Relaxed structures: I-42d CaGeN2(001) on F-43m BeTe(100)

1 cell of CaGeN2(001) on 2 of BeTe(100), with [010] along [001]; the film is strained by +3.9% and +3.9% in the plane and −5.0% along its normal. The learned potential PET-MAD placed the film on the substrate, for up to three pairs of terminations. DFT then relaxed up to 6 Å on each side of the interface, with the rest of the substrate held and the rest of the film rigid, and the same atoms of each slab alone.

The interface (14 Be, 11 Ca, 11 Ge, 22 N and 14 Te atoms), relaxed in r2SCAN+rVV10:
72
Lattice="3.9915 3.9915 0 -3.9915 3.9915 0 0 0 50.4" pbc="T T F"
Te -1.991 3.789 6.63
Te 1.998 4.192 6.633
Be -1.915 5.987 6.876
Be 0.003 0.01 8.095
Be 0.004 3.984 8.098
Te -0.015 5.99 9.544
Te 0.015 1.995 9.554
Be -1.996 1.996 10.951
Be 1.996 1.996 10.951
Te -1.996 3.992 12.362
Te 1.996 3.992 12.362
Be 0 0 13.773
Be 0 3.991 13.773
Te 0 1.996 15.184
Te 0 5.987 15.184
Be -1.996 1.996 16.596
Be 1.996 1.996 16.596
Te -1.996 3.992 18.007
Te 1.996 3.992 18.007
Be -3.986 3.987 19.421
Be -0.006 3.997 19.403
Te -0.003 2.012 20.808
Te 0.002 5.973 20.826
Be -1.974 1.993 22.236
Be 1.979 1.986 22.219
Te -2.174 3.989 23.559
Te 2.04 3.97 23.696
Be -0.116 4.387 24.656
N -0.081 4.685 26.175
Ca -2.189 4.016 26.619
Ge 1.592 4.136 26.568
N 1.638 2.495 27.439
N 2.29 5.642 27.383
Ge -0.048 2.006 28.179
Ca -0.154 5.894 28.266
N -3.631 4.272 28.864
N -0.384 3.548 29.193
Ca 1.926 3.951 29.844
Ge -2.08 3.936 29.894
N -1.772 5.618 30.714
N 1.525 6.288 30.729
Ca -0.12 1.979 31.575
Ge -0.121 5.972 31.576
N 3.538 3.641 32.418
N 0.211 4.312 32.418
Ca -2.117 3.976 33.254
Ge 1.874 3.975 33.254
N 1.54 2.312 34.092
N 2.209 5.639 34.093
Ge -0.121 1.981 34.932
Ca -0.121 5.971 34.931
N 0.211 0.321 35.775
N -0.454 3.641 35.774
Ge -2.118 3.976 36.61
Ca 1.875 3.976 36.61
N -1.782 5.639 37.449
N 1.54 6.304 37.449
Ca -0.12 1.979 38.287
Ge -0.121 5.972 38.288
N 0.206 4.306 39.094
N 3.523 3.622 39.172
Ge 1.828 3.938 39.968
Ca -2.113 3.963 39.969
N 1.428 2.251 40.689
N 2.15 5.513 40.958
Ca -0.131 6.081 41.626
Ge -0.154 1.933 41.668
N -0.493 3.579 42.481
N -3.651 4.298 42.501
Ge -1.947 4.481 43.206
Ca 1.847 3.954 43.381
N -1.273 5.973 43.784

The strained slab of I-42d CaGeN2(001) alone (11 Ca, 11 Ge and 22 N atoms), relaxed in r2SCAN+rVV10:
44
Lattice="3.9915 3.9915 0 -3.9915 3.9915 0 0 0 30.72" pbc="T T F"
N -0.129 4.802 6.521
Ca -2.104 3.959 6.915
Ge 1.383 4.152 7.077
N 1.566 2.457 7.815
N 2.271 5.618 7.795
Ge -0.079 1.96 8.615
Ca -0.223 5.949 8.664
N -3.665 4.261 9.335
N -0.403 3.536 9.604
Ge -2.089 3.931 10.32
Ca 1.884 3.967 10.309
N -1.777 5.619 11.134
N 1.529 6.294 11.184
Ca -0.13 1.977 12.003
Ge -0.131 5.97 12.004
N 3.528 3.639 12.846
N 0.202 4.31 12.846
Ca -2.126 3.974 13.682
Ge 1.865 3.974 13.682
N 1.531 2.311 14.52
N 2.2 5.638 14.521
Ge -0.131 1.979 15.36
Ca -0.13 5.969 15.359
N 0.202 0.319 16.203
N -0.463 3.639 16.202
Ge -2.127 3.974 17.038
Ca 1.866 3.974 17.038
N -1.792 5.638 17.877
N 1.531 6.302 17.876
Ca -0.13 1.977 18.715
Ge -0.131 5.97 18.716
N 0.196 4.304 19.522
N 3.514 3.62 19.6
Ge 1.819 3.937 20.396
Ca -2.123 3.961 20.396
N 1.419 2.249 21.117
N 2.141 5.511 21.386
Ge -0.163 1.931 22.096
Ca -0.14 6.079 22.054
N -0.503 3.577 22.909
N -3.66 4.296 22.929
Ge -1.956 4.479 23.634
Ca 1.838 3.953 23.809
N -1.283 5.971 24.212

The interface (14 Be, 11 Ca, 11 Ge, 22 N and 14 Te atoms), relaxed in r2SCAN+rVV10:
72
Lattice="3.9915 3.9915 0 -3.9915 3.9915 0 0 0 51.84" pbc="T T F"
Te -1.99 3.984 6.705
Be -3.439 3.992 8.464
Be -0.546 3.994 8.47
Te 0 1.996 9.716
Te 0.002 5.991 9.718
Be 1.996 2.022 11.14
Be 1.996 5.963 11.141
Te -1.996 3.992 12.543
Te 1.996 3.992 12.543
Be 0 0 13.955
Be 0 3.991 13.955
Te 0 1.996 15.366
Te 0 5.987 15.366
Be -1.996 1.996 16.777
Be 1.996 1.996 16.777
Te -1.996 3.992 18.188
Te 1.996 3.992 18.188
Be 0 0 19.599
Be 0 3.991 19.599
Te -0.009 2.009 20.987
Te 0.002 5.978 21.014
Be -1.982 1.988 22.42
Be 1.973 2.026 22.387
Te -2.084 4.033 23.798
Te 2.116 3.985 23.844
Be 0.002 3.791 24.794
Be 0.18 7.776 25.676
Te -0.086 2.144 26.4
N 0.252 6.854 26.924
Ge -2.246 2.532 27.858
Ca 2.333 2.505 28.08
N -1.72 4.067 28.842
N 1.72 4.91 28.827
Ge 0.017 4.451 29.535
Ca 0.039 0.589 29.665
N -0.366 6.168 30.309
N 0.372 2.856 30.44
Ca -1.993 2.515 31.155
Ge 2.031 2.512 31.265
N 2.383 4.169 32.089
N -2.294 4.84 32.096
Ge 0.04 0.505 32.944
Ca 0.041 4.495 32.944
N -0.292 2.165 33.787
N 0.373 6.828 33.787
Ge -1.956 2.5 34.623
Ca 2.036 2.501 34.623
N -1.621 4.164 35.462
N 1.701 4.828 35.461
Ca 0.041 0.504 36.3
Ge 0.04 4.497 36.301
N 0.373 2.837 37.144
N -0.292 6.157 37.143
Ca -1.955 2.501 37.979
Ge 2.036 2.5 37.979
N 2.37 4.164 38.818
N -2.29 4.828 38.817
Ge 0.04 0.505 39.657
Ca 0.041 4.495 39.656
N -0.307 2.146 40.541
N 0.367 6.822 40.463
Ge -2.002 2.463 41.337
Ca 2.039 2.487 41.337
N 1.59 4.767 42.058
N -1.68 4.037 42.327
Ca 0.031 0.614 42.995
Ge 0.008 4.449 43.037
N -0.332 6.095 43.85
N 0.502 2.823 43.87
Ge 2.206 3.005 44.574
Ca -1.983 2.479 44.75
N 2.88 4.498 45.153
